Relaxed structures from a DFT study of these cases:
- an N vacancy with added 2 F near the interface of Al2O3 on GaN(0001)
- an N vacancy near the interface of Al2O3 on GaN(0001)

They can include metastable forms and reference structures, such as a clean host or a free molecule. Learned potentials proposed many of the starting structures, and made any amorphous part.

A periodic cell (Al52F2Ga75H4N74O79, net moment 1 μB), relaxed in r2SCAN:
286
Lattice="11.4785 0 0 -0.4415 11.47 0 -0.3313 -0.3754 23.6772" pbc="T T T"
N 7.85 5.495 0.027
N 0.79 10.087 0.039
N 8.73 2.456 0.106
N 2.523 4.009 0.054
N 10.944 4.785 0.111
N 6.954 8.555 0.145
N 6.53 0.171 0.222
N 0.328 1.687 0.173
N 4.742 6.265 0.167
N 1.675 7.062 0.247
N 3.897 9.361 0.178
N 10.033 7.836 0.302
N 9.144 10.895 0.283
Ga 5.15 1.482 0.659
Ga 2.15 2.197 0.677
Ga 7.346 3.737 0.667
Ga 4.305 4.464 0.734
Ga 2.54 10.626 0.734
Ga 8.287 0.732 0.847
Ga 10.468 3.007 0.754
Ga 1.218 5.239 0.783
Ga 9.565 6.001 0.79
Ga 6.55 6.751 0.766
Ga 3.472 7.572 0.811
Ga 0.334 8.356 0.831
Ga 5.658 9.827 0.817
Ga 10.959 11.339 0.789
Ga 8.67 9.09 0.882
N 5.175 1.44 2.652
N 2.101 2.194 2.65
N 10.489 2.964 2.704
N 7.384 3.728 2.666
N 4.302 4.485 2.695
N 1.216 5.257 2.732
N 9.594 6.011 2.739
N 6.522 6.786 2.725
N 2.532 10.619 2.697
N 10.942 11.372 2.729
N 8.275 0.688 2.773
N 3.427 7.558 2.751
N 0.342 8.327 2.768
N 8.706 9.091 2.803
N 5.639 9.851 2.755
Ga 3.422 0.932 3.326
Ga 0.343 1.694 3.341
Ga 5.631 3.211 3.322
Ga 2.546 3.964 3.329
Ga 4.757 6.265 3.34
Ga 6.495 0.182 3.359
Ga 8.712 2.482 3.357
Ga 10.92 4.742 3.357
Ga 7.826 5.495 3.357
Ga 1.662 7.038 3.379
Ga 10.038 7.798 3.37
Ga 6.944 8.564 3.404
Ga 3.86 9.357 3.357
Ga 0.786 10.115 3.384
Ga 9.168 10.881 3.391
N 6.505 0.173 5.313
N 3.414 0.921 5.29
N 0.334 1.683 5.302
N 8.719 2.461 5.314
N 5.632 3.219 5.287
N 2.544 3.957 5.288
N 10.906 4.732 5.31
N 7.831 5.51 5.315
N 4.755 6.277 5.299
N 1.649 7.03 5.346
N 10.033 7.798 5.321
N 3.857 9.352 5.312
N 0.772 10.108 5.329
N 9.174 10.868 5.34
N 6.951 8.576 5.352
Ga 8.279 0.672 5.946
Ga 5.172 1.444 5.933
Ga 4.307 4.493 5.918
Ga 1.199 5.204 5.899
Ga 3.444 7.562 5.907
Ga 0.303 8.333 5.931
Ga 11.375 -0.09 5.986
Ga 2.092 2.181 5.953
Ga 10.487 2.944 5.956
Ga 7.393 3.73 5.951
Ga 9.592 6.019 5.958
Ga 6.517 6.785 5.961
Ga 8.729 9.083 5.978
Ga 5.623 9.862 5.954
Ga 2.532 10.618 5.965
N -0.087 -0.114 7.949
N 8.289 0.656 7.899
N 5.156 1.453 7.883
N 2.083 2.178 7.92
N 10.494 2.924 7.919
N 7.398 3.735 7.91
N 4.302 4.517 7.876
N 1.183 5.184 7.866
N 9.588 6.022 7.92
N 6.514 6.805 7.92
N 3.418 7.563 7.886
N 0.309 8.313 7.9
N 8.753 9.075 7.938
N 5.615 9.871 7.908
N 2.517 10.608 7.925
Ga 1.634 7 8.211
Ga 6.505 0.208 8.512
Ga 8.718 2.435 8.534
Ga 5.619 3.231 8.508
Ga 2.562 3.955 8.501
Ga 10.866 4.718 8.535
Ga 4.744 6.299 8.521
Ga 6.965 8.61 8.523
Ga 3.848 9.353 8.538
Ga 3.411 0.917 8.567
Ga 0.332 1.655 8.615
Ga 7.827 5.522 8.572
Ga 10.055 7.78 8.616
Ga 0.774 10.064 8.61
Ga 9.18 10.867 8.583
F 1.365 6.72 10.114
N 6.5 0.295 10.447
N 5.607 3.265 10.447
N 3.396 0.916 10.529
N 8.714 2.439 10.474
N 2.603 3.963 10.479
N 10.798 4.694 10.515
N 7.804 5.532 10.55
N 4.743 6.348 10.476
N 6.968 8.675 10.466
N 3.868 9.414 10.49
N 9.205 10.877 10.538
N 0.333 1.628 10.628
N 10.075 7.753 10.595
N 0.79 10.006 10.585
Ga 1.118 4.991 10.969
Ga 5.657 10.005 11.017
Ga 5.146 1.512 11.142
Ga 7.38 3.709 11.063
Ga 4.363 4.562 11.103
Ga 6.541 6.877 11.123
Ga 8.741 9.116 11.147
Ga 8.271 0.671 11.183
Ga 2.117 2.183 11.192
Ga 10.433 2.889 11.155
Ga 2.52 10.618 11.221
Ga 9.53 6.006 11.322
Ga 3.737 7.73 11.301
Ga -0.531 11.283 11.311
Ga 0.204 8.396 11.478
F 2.005 7.708 12.034
H 8.286 0.601 12.716
O 1.01 5.076 12.771
O 5.384 10.23 12.835
O 7.314 3.317 12.88
O 4.838 4.755 12.942
O 6.674 7.445 12.883
O 4.836 1.787 12.968
O 1.861 2.514 13.017
O 9.022 9.002 12.986
O 10.396 3.008 13.096
O 4.236 7.594 13.064
O -0.259 10.666 13.108
O 2.537 10.83 13.089
O 9.064 6.1 13.19
O -0.01 7.836 13.287
Al 8.206 7.639 13.747
Al 5.62 3.228 13.768
Al 0.507 3.632 13.798
Al 5.469 8.701 13.762
Al 8.729 2.914 13.917
Al 0.871 6.429 13.909
Al 4.146 11.157 13.931
Al 4.185 6.081 13.962
Al 10.517 9.211 14.172
Al 1.134 11.063 14.338
Al 2.836 2.378 14.516
O 2.497 6.195 14.591
O 8.691 1.336 14.78
O -0.204 5.242 14.847
O 6.903 8.594 14.945
O 4.372 9.573 14.949
O 4.154 3.507 14.986
Al 9.419 5.728 14.981
O 5.601 0.557 15.082
O 0.473 0.748 15.223
O 3.138 0.713 15.159
O 6.699 2.995 15.241
O 8.984 4.038 15.202
O 9.558 7.644 15.154
O 0.689 9.549 15.241
O 1.386 3.131 15.328
O 9.42 10.271 15.296
Al 10.19 0.53 15.407
O 4.863 6.522 15.521
Al 7.09 1.211 15.658
O 7.543 5.971 15.729
Al 7.936 9.639 16.018
Al 6.431 7.274 16.225
Al 7.465 4.245 16.311
Al 2.778 6.584 16.315
Al 4.567 0.916 16.545
Al 0.059 5.234 16.647
O 0.947 6.764 16.65
Al 4.165 9.302 16.64
O 7.249 11.107 16.616
Al 0.674 2.053 16.657
Al 4.354 4.006 16.701
O 10.368 1.595 16.807
O 2.765 8.287 16.763
Al 0.998 8.786 16.828
O 9.88 5.848 16.956
Al 9.557 7.6 17.089
O 7.938 8.287 17.164
O 6.212 1.516 17.272
O 3.833 2.405 17.292
O 5.932 4.511 17.396
O 3.166 5.202 17.383
O 5.368 8.187 17.401
O 10.759 8.839 17.436
O 0.206 3.711 17.517
O 4.032 10.841 17.506
O 8.536 3.865 17.777
Al 9.527 2.473 18.044
Al 7.145 0.384 18.135
O 1.555 1.411 18.106
O 1.533 9.77 18.428
Al 9.081 5.358 18.731
O 8.525 1.187 18.771
Al 3.314 2.328 18.983
O 9.652 7.166 19.02
Al 1.583 -0.055 19.132
Al 5.057 7.712 19.082
Al 10.331 9.379 19.073
Al 5.883 4.642 19.218
O -0.598 11.077 19.238
Al 2.904 5.349 19.33
O 5.938 10.793 19.3
Al 0.343 3.506 19.381
O 2.169 3.683 19.403
O 4.628 6.03 19.371
O 1.614 6.651 19.407
O 8.727 10.132 19.371
Al 4.121 10.665 19.406
O 10.591 2.235 19.46
O 10.704 4.958 19.505
O 3.736 8.835 19.471
O 3.398 0.594 19.601
Al 9.906 0.533 19.692
O 4.824 3.258 19.684
O 7.534 5.199 19.716
Al 1.922 8.452 19.652
Al -0.235 6.684 19.857
O 6.502 8.084 19.948
Al 7.157 9.66 19.856
O 0.077 8.515 20.089
O 1.58 -0.309 21.109
O 6.734 2.075 21.335
O 0.533 3.621 21.311
O 3.028 5.178 21.286
O 3.976 10.63 21.345
O 9.352 0.647 21.413
O 3.4 2.283 21.543
O 5.791 4.781 21.515
O 2.02 8.626 21.474
Al 5.24 2.931 21.551
O 8.955 3.854 21.577
Al 7.594 5.134 21.649
O 10.779 6.335 21.587
O 7.26 9.753 21.628
Al 3.145 0.456 21.672
O 8.019 6.922 21.732
O 4.825 7.641 21.736
Al 2.239 3.658 21.83
O 10.029 9.275 21.771
Al 0.467 9.587 21.775
Al 8.344 2.137 21.902
Al 10.602 4.521 21.901
Al 6.628 8.071 21.889
Al 4.465 5.901 21.986
Al 3.651 8.997 21.997
Al 8.768 10.489 22.143
Al 9.617 7.541 22.158
H -0.029 1.291 22.828
H 6.234 -0.235 22.878
H 1.342 6.718 22.904
N 3.081 0.51 23.64
N 5.256 2.863 23.633

A periodic cell (Al52F2Ga75H4N74O79, net moment 1 μB), relaxed in r2SCAN:
286
Lattice="11.4785 0 0 -0.4415 11.47 0 -0.3313 -0.3754 23.6772" pbc="T T T"
N 7.859 5.502 0.039
N 0.794 10.09 0.041
N 8.739 2.467 0.11
N 2.523 4.007 0.063
N 10.949 4.794 0.138
N 6.539 0.178 0.226
N 0.333 1.697 0.181
N 4.751 6.267 0.184
N 6.962 8.559 0.151
N 3.908 9.364 0.2
N 1.683 7.065 0.254
N 10.037 7.845 0.296
N 9.153 10.909 0.263
Ga 5.159 1.487 0.67
Ga 2.156 2.199 0.692
Ga 7.351 3.746 0.68
Ga 4.308 4.466 0.745
Ga 2.545 10.63 0.742
Ga 8.297 0.74 0.847
Ga 10.473 3.014 0.775
Ga 1.227 5.245 0.8
Ga 9.569 6.015 0.809
Ga 6.558 6.757 0.78
Ga 3.479 7.574 0.825
Ga 0.338 8.36 0.834
Ga 5.672 9.835 0.826
Ga 10.963 11.346 0.789
Ga 8.681 9.104 0.879
N 5.182 1.452 2.657
N 2.105 2.209 2.662
N 10.494 2.981 2.721
N 7.39 3.74 2.675
N 4.302 4.492 2.704
N 1.223 5.269 2.742
N 6.531 6.795 2.735
N 2.537 10.632 2.701
N 10.945 11.387 2.73
N 8.284 0.703 2.772
N 9.603 6.024 2.753
N 3.434 7.566 2.76
N 0.347 8.337 2.768
N 8.715 9.105 2.8
N 5.65 9.864 2.758
Ga 3.428 0.947 3.333
Ga 5.635 3.223 3.332
Ga 4.764 6.272 3.349
Ga 6.504 0.195 3.361
Ga 0.347 1.708 3.355
Ga 8.719 2.494 3.372
Ga 2.546 3.979 3.352
Ga 10.932 4.759 3.383
Ga 7.837 5.507 3.372
Ga 1.667 7.049 3.389
Ga 10.044 7.812 3.381
Ga 6.953 8.577 3.408
Ga 3.869 9.368 3.355
Ga 0.788 10.126 3.384
Ga 9.172 10.894 3.396
N 6.511 0.191 5.308
N 3.418 0.946 5.293
N 0.334 1.706 5.315
N 8.727 2.481 5.329
N 5.636 3.236 5.293
N 2.535 3.985 5.312
N 10.926 4.76 5.338
N 7.846 5.526 5.326
N 4.763 6.285 5.302
N 1.657 7.048 5.345
N 10.039 7.813 5.329
N 3.869 9.368 5.302
N 0.772 10.123 5.326
N 9.171 10.886 5.343
N 6.958 8.592 5.351
Ga 5.183 1.458 5.936
Ga 4.305 4.503 5.93
Ga 3.451 7.577 5.901
Ga 0.314 8.342 5.937
Ga 2.54 10.633 5.943
Ga 11.374 -0.072 5.981
Ga 8.277 0.69 5.958
Ga 2.095 2.204 5.966
Ga 10.493 2.977 5.981
Ga 7.394 3.749 5.96
Ga 1.211 5.248 5.959
Ga 9.605 6.037 5.986
Ga 6.524 6.801 5.96
Ga 8.733 9.098 5.983
Ga 5.632 9.882 5.953
N -0.1 -0.088 7.94
N 8.275 0.679 7.911
N 5.173 1.465 7.882
N 2.083 2.203 7.934
N 10.497 2.979 7.948
N 7.392 3.759 7.914
N 4.289 4.517 7.884
N 9.606 6.045 7.949
N 6.523 6.821 7.913
N 3.445 7.583 7.855
N 0.315 8.33 7.893
N 8.752 9.092 7.94
N 5.627 9.895 7.902
N 2.531 10.622 7.888
N 1.203 5.258 7.955
Ga 1.669 7.073 8.313
Ga 3.427 0.923 8.534
Ga 8.711 2.462 8.533
Ga 5.614 3.242 8.515
Ga 4.752 6.301 8.493
Ga 6.961 8.627 8.527
Ga 3.864 9.367 8.514
Ga 6.497 0.216 8.557
Ga 0.32 1.682 8.601
Ga 2.549 3.983 8.552
Ga 10.898 4.769 8.614
Ga 7.837 5.544 8.574
Ga 10.067 7.813 8.631
Ga 0.785 10.087 8.562
Ga 9.165 10.886 8.574
F 1.791 7.321 10.235
N 4.731 6.316 10.431
N 6.459 0.271 10.51
N 3.435 0.876 10.481
N 8.676 2.45 10.465
N 5.594 3.264 10.453
N 2.589 3.916 10.523
N 7.808 5.555 10.544
N 6.941 8.675 10.465
N 3.858 9.373 10.456
N 0.804 10.044 10.5
N 9.164 10.89 10.533
N 0.301 1.651 10.61
N 10.836 4.752 10.603
N 10.072 7.806 10.598
Ga 2.135 2.097 11.106
Ga 7.361 3.739 11.05
Ga 4.34 4.555 11.11
Ga 6.493 6.872 11.084
Ga 8.702 9.121 11.134
Ga 5.612 9.96 11.092
Ga 8.238 0.683 11.2
Ga 5.119 1.531 11.186
Ga 10.376 2.904 11.169
Ga 3.592 7.644 11.161
Ga 2.535 10.588 11.152
Ga -0.545 11.277 11.199
Ga 1.118 4.779 11.304
Ga 9.528 6.066 11.336
Ga 0.112 8.555 11.59
F 2.053 6.196 12.236
H 8.222 0.595 12.736
O 1.967 2.053 12.94
O 7.248 3.364 12.867
O 4.738 4.811 12.948
O 6.528 7.379 12.853
O 5.306 10.074 12.904
O -0.208 10.207 12.867
O 4.675 1.992 12.986
O 3.921 7.635 12.952
O 8.99 8.914 12.963
O 2.525 10.72 13.033
O 10.219 2.724 13.062
O 0.784 4.36 13.065
O 8.985 6.12 13.181
O 0.137 7.607 13.229
Al 8.065 7.625 13.703
Al 0.47 2.667 13.777
Al 5.59 3.349 13.774
Al 0.875 6.022 13.811
Al 5.31 8.465 13.841
Al 8.622 2.9 13.934
Al 4.005 6.136 13.908
Al 4.075 10.925 14.009
Al 1.055 10.98 14.124
Al 10.486 9.036 14.183
O 0.189 0.821 14.343
Al 3.066 2.209 14.343
O 2.421 6.064 14.762
O 8.618 1.347 14.852
Al 9.386 5.763 14.94
O 6.933 8.613 14.876
O 5.508 0.542 15.011
O 4.166 3.494 15.019
O -0.308 5.47 15.013
O 4.3 9.47 15.02
O 5.038 6.857 15.117
Al 10.171 0.55 15.233
O 3.094 0.558 15.153
O 6.702 2.993 15.211
O 8.982 4.053 15.178
O 9.545 7.677 15.172
O 0.604 9.618 15.249
O 9.424 10.292 15.214
O 1.501 2.805 15.298
Al 6.995 1.18 15.62
O 7.523 5.969 15.705
Al 7.947 9.649 15.934
Al 6.46 7.325 16.163
Al 7.469 4.241 16.294
Al 4.499 0.838 16.537
Al 2.468 6.534 16.464
O 7.147 11.051 16.534
O 10.624 1.565 16.652
Al 4.304 3.942 16.729
Al -0.12 5.322 16.733
Al 4.102 9.199 16.699
Al 0.838 2.238 16.826
O 2.655 8.248 16.77
Al 0.922 8.885 16.875
O 0.781 6.799 16.978
O 9.709 5.886 17.073
Al 9.519 7.658 17.124
O 7.896 8.328 17.138
O 6.147 1.467 17.238
O 3.779 2.349 17.321
O 5.902 4.496 17.367
O 3.173 5.207 17.41
O 5.319 8.065 17.391
O 0.245 3.79 17.526
O 10.686 8.943 17.455
O 4.015 10.775 17.516
O 8.553 3.79 17.747
Al 9.604 2.406 17.874
Al 7.135 0.341 18.06
O 1.565 1.432 18.229
O 1.536 9.789 18.45
O 8.601 1.108 18.558
Al 9.051 5.328 18.734
Al 3.316 2.305 19.043
O 9.672 7.279 19.091
Al 5.068 7.674 19.093
Al 1.567 -0.071 19.209
Al 5.88 4.626 19.192
Al 10.28 9.326 19.152
O 5.942 10.812 19.29
O -0.608 11.047 19.3
O 10.584 2.239 19.367
Al 0.318 3.535 19.428
O 2.159 3.683 19.435
Al 2.92 5.336 19.392
O 4.641 6.001 19.408
O 8.702 10.149 19.405
Al 4.132 10.648 19.409
O 10.695 4.995 19.482
O 1.658 6.64 19.499
O 3.75 8.816 19.451
O 3.422 0.569 19.631
Al 9.889 0.527 19.651
O 4.825 3.255 19.687
O 7.523 5.185 19.699
Al 1.945 8.447 19.67
Al -0.214 6.702 19.867
Al 7.135 9.674 19.871
O 6.503 8.089 19.951
O 0.123 8.523 20.115
O 1.597 -0.305 21.137
O 6.745 2.092 21.326
O 0.509 3.625 21.323
O 3.046 5.153 21.322
O 9.33 0.671 21.373
O 4.006 10.612 21.357
O 3.401 2.278 21.534
O 5.802 4.776 21.538
O 2.049 8.639 21.492
Al 5.249 2.94 21.565
O 8.963 3.87 21.58
O 10.786 6.333 21.596
O 7.245 9.761 21.642
Al 3.174 0.444 21.684
Al 7.593 5.135 21.665
O 8.017 6.918 21.729
O 4.833 7.635 21.745
O 10.025 9.277 21.747
Al 2.233 3.646 21.844
Al 0.483 9.582 21.782
Al 8.349 2.152 21.908
Al 10.598 4.538 21.947
Al 6.632 8.073 21.898
Al 4.479 5.895 22.008
Al 3.671 8.994 22.028
Al 8.766 10.504 22.118
Al 9.616 7.543 22.15
H -0.023 1.306 22.837
H 6.241 -0.231 22.882
H 1.353 6.719 22.91
N 3.092 0.513 23.647
N 5.261 2.866 23.638

A periodic cell (Al52F2Ga75H4N74O79, net moment 1 μB), relaxed in r2SCAN:
286
Lattice="11.4785 0 0 -0.4415 11.47 0 -0.3313 -0.3754 23.6772" pbc="T T T"
N 7.855 5.494 0.032
N 0.791 10.085 0.033
N 8.733 2.457 0.105
N 2.522 4.002 0.06
N 10.948 4.782 0.119
N 6.957 8.553 0.149
N 6.532 0.171 0.224
N 0.329 1.687 0.176
N 4.746 6.262 0.172
N 1.679 7.059 0.247
N 3.903 9.36 0.189
N 10.037 7.835 0.292
N 9.149 10.895 0.275
Ga 5.152 1.482 0.663
Ga 2.151 2.192 0.684
Ga 7.346 3.736 0.67
Ga 4.306 4.462 0.738
Ga 2.541 10.625 0.733
Ga 8.29 0.732 0.844
Ga 10.468 3.004 0.761
Ga 1.221 5.237 0.788
Ga 9.568 6.002 0.792
Ga 6.553 6.749 0.77
Ga 3.475 7.57 0.814
Ga 0.336 8.355 0.827
Ga 5.665 9.828 0.823
Ga 10.96 11.338 0.786
Ga 8.676 9.09 0.876
N 5.172 1.44 2.655
N 2.098 2.196 2.656
N 10.485 2.967 2.71
N 7.381 3.728 2.669
N 4.296 4.485 2.7
N 1.215 5.259 2.735
N 9.593 6.012 2.74
N 6.519 6.786 2.728
N 2.529 10.621 2.696
N 10.937 11.376 2.727
N 8.271 0.691 2.77
N 3.424 7.559 2.753
N 0.339 8.328 2.764
N 8.704 9.094 2.798
N 5.636 9.855 2.757
Ga 3.419 0.934 3.33
Ga 0.339 1.697 3.347
Ga 5.627 3.212 3.326
Ga 2.54 3.967 3.339
Ga 4.753 6.265 3.344
Ga 6.492 0.184 3.362
Ga 8.709 2.482 3.364
Ga 10.921 4.745 3.363
Ga 7.824 5.495 3.357
Ga 1.658 7.04 3.38
Ga 10.033 7.8 3.367
Ga 6.94 8.567 3.402
Ga 3.857 9.358 3.356
Ga 0.782 10.118 3.378
Ga 9.163 10.885 3.388
N 6.495 0.177 5.314
N 3.405 0.927 5.294
N 0.325 1.691 5.308
N 8.713 2.465 5.322
N 5.623 3.22 5.29
N 2.53 3.966 5.299
N 10.908 4.74 5.317
N 7.825 5.51 5.312
N 4.745 6.278 5.301
N 1.639 7.036 5.344
N 10.019 7.802 5.316
N 6.938 8.583 5.347
N 3.848 9.355 5.31
N 0.761 10.116 5.32
N 9.159 10.877 5.337
Ga 5.165 1.444 5.941
Ga 4.297 4.492 5.922
Ga 1.195 5.22 5.925
Ga 3.432 7.564 5.909
Ga 0.291 8.34 5.918
Ga 11.362 -0.085 5.978
Ga 8.264 0.676 5.958
Ga 2.084 2.188 5.961
Ga 10.48 2.956 5.966
Ga 7.382 3.732 5.953
Ga 9.586 6.019 5.956
Ga 6.511 6.79 5.953
Ga 8.713 9.091 5.969
Ga 5.611 9.869 5.959
Ga 2.522 10.621 5.958
N -0.111 -0.104 7.938
N 8.26 0.663 7.915
N 5.146 1.45 7.891
N 2.072 2.185 7.929
N 10.484 2.948 7.93
N 7.381 3.737 7.91
N 4.289 4.511 7.876
N 1.183 5.218 7.907
N 9.582 6.018 7.914
N 6.511 6.811 7.904
N 3.406 7.564 7.885
N 0.281 8.331 7.873
N 8.724 9.091 7.924
N 5.593 9.879 7.914
N 2.502 10.608 7.914
Ga 1.615 7.04 8.247
Ga 8.705 2.445 8.536
Ga 5.604 3.228 8.516
Ga 2.549 3.965 8.525
Ga 4.744 6.294 8.502
Ga 6.941 8.617 8.524
Ga 3.828 9.351 8.54
Ga 6.478 0.206 8.556
Ga 3.402 0.91 8.564
Ga 0.311 1.662 8.605
Ga 10.874 4.739 8.57
Ga 7.818 5.524 8.563
Ga 10.021 7.789 8.578
Ga 0.754 10.076 8.589
Ga 9.159 10.876 8.582
F 1.247 7.034 10.174
N 4.777 6.319 10.435
N 6.446 0.275 10.509
N 3.387 0.877 10.523
N 8.702 2.444 10.475
N 5.593 3.251 10.454
N 2.595 3.94 10.496
N 7.802 5.524 10.534
N 9.989 7.762 10.537
N 6.934 8.678 10.463
N 3.812 9.358 10.492
N 9.178 10.887 10.537
N 0.303 1.625 10.602
N 10.844 4.733 10.553
N 0.766 10.002 10.563
Ga 2.098 2.142 11.135
Ga 7.365 3.711 11.052
Ga 4.355 4.561 11.109
Ga 1.172 5.007 11.111
Ga 6.535 6.869 11.107
Ga 8.704 9.124 11.12
Ga 5.608 9.963 11.084
Ga 8.241 0.674 11.194
Ga 5.093 1.528 11.192
Ga 10.424 2.901 11.154
Ga 3.681 7.635 11.243
Ga 2.499 10.582 11.227
Ga 9.519 6.014 11.302
Ga -0.549 11.277 11.307
Ga 0.138 8.359 11.352
F 2.365 6.358 12.031
H 8.256 0.605 12.727
O 7.294 3.341 12.872
O 0.886 4.717 12.9
O 4.811 4.837 12.937
O 6.661 7.414 12.867
O 9.104 8.961 12.938
O 5.38 10.111 12.903
O 4.648 2.029 12.985
O 1.853 2.204 12.981
O 4.097 7.683 13.001
O 10.358 2.822 13.103
O 0.225 7.742 13.124
O -0.229 10.633 13.083
O 2.563 10.759 13.097
O 9.075 6.122 13.164
Al 8.205 7.662 13.713
Al 0.542 3.214 13.764
Al 5.621 3.352 13.777
Al 0.896 6.226 13.839
Al 8.691 2.892 13.931
Al 4.103 6.166 13.917
Al 5.438 8.518 13.858
Al 4.145 10.942 14.003
Al 10.569 9.179 14.144
Al 1.142 11.064 14.316
Al 3.037 2.29 14.351
O 2.474 6.167 14.701
O 8.669 1.319 14.79
O -0.245 5.394 14.949
Al 9.428 5.748 14.944
O 7.008 8.638 14.89
O 5.575 0.554 15.002
O 4.187 3.549 15.002
O 4.383 9.494 15.031
O 9.626 7.671 15.125
O 3.145 0.644 15.164
O 0.458 0.752 15.163
O 6.731 3.001 15.219
O 9.015 4.044 15.18
O 5.102 6.832 15.175
O 0.689 9.531 15.228
O 1.495 3.037 15.272
O 9.453 10.28 15.251
Al 10.186 0.533 15.388
Al 7.059 1.193 15.623
O 7.587 5.978 15.702
Al 7.982 9.667 15.982
Al 6.522 7.328 16.181
Al 7.492 4.256 16.294
Al 2.531 6.545 16.435
Al 4.543 0.866 16.519
Al 0.725 2.041 16.622
O 7.241 11.099 16.59
Al 4.335 3.967 16.717
Al -0.054 5.247 16.702
Al 4.149 9.213 16.704
O 10.399 1.59 16.787
O 2.711 8.246 16.79
O 0.827 6.764 16.891
Al 0.965 8.854 16.869
O 9.785 5.874 17.02
Al 9.586 7.64 17.066
O 7.96 8.307 17.132
O 6.183 1.483 17.229
O 3.825 2.368 17.29
O 5.925 4.523 17.36
O 3.2 5.219 17.39
O 5.381 8.1 17.403
O 10.732 8.918 17.448
O 0.22 3.696 17.479
O 4.032 10.798 17.502
O 8.532 3.853 17.773
Al 9.536 2.464 18.015
Al 7.143 0.378 18.105
O 1.547 1.393 18.109
O 1.549 9.782 18.441
O 8.526 1.182 18.737
Al 9.075 5.382 18.724
Al 3.315 2.31 18.982
O 9.683 7.241 19.061
Al 5.081 7.683 19.093
Al 10.286 9.327 19.129
Al 1.563 -0.061 19.153
Al 5.897 4.634 19.188
O 5.931 10.811 19.293
O -0.61 11.043 19.284
O 10.589 2.236 19.444
Al 0.346 3.504 19.354
O 2.175 3.675 19.389
O 10.726 4.982 19.448
Al 2.93 5.333 19.373
O 4.649 6.009 19.401
O 3.758 8.822 19.448
O 8.701 10.145 19.383
Al 4.12 10.659 19.397
O 1.666 6.642 19.469
O 3.402 0.587 19.606
Al 9.897 0.527 19.679
O 4.831 3.259 19.669
O 7.535 5.211 19.706
Al 1.95 8.448 19.661
Al -0.199 6.686 19.855
Al 7.135 9.684 19.875
O 6.514 8.095 19.958
O 0.117 8.514 20.102
O 1.589 -0.304 21.119
O 6.738 2.079 21.333
O 0.535 3.627 21.298
O 3.048 5.149 21.303
O 3.989 10.623 21.343
O 9.348 0.652 21.406
O 3.409 2.28 21.54
Al 5.245 2.935 21.548
O 5.803 4.771 21.531
O 2.046 8.636 21.482
O 8.963 3.858 21.572
O 10.784 6.318 21.579
O 7.247 9.764 21.645
Al 3.158 0.452 21.67
Al 7.598 5.132 21.652
O 8.02 6.918 21.733
O 4.833 7.636 21.74
O 10.025 9.268 21.745
Al 2.238 3.643 21.839
Al 0.481 9.585 21.766
Al 8.348 2.138 21.899
Al 10.61 4.514 21.916
Al 6.635 8.072 21.894
Al 4.48 5.893 21.993
Al 3.669 8.998 22.014
Al 9.623 7.532 22.144
Al 8.77 10.491 22.133
H -0.027 1.292 22.831
H 6.236 -0.237 22.88
H 1.347 6.713 22.904
N 3.085 0.508 23.641
N 5.257 2.861 23.638
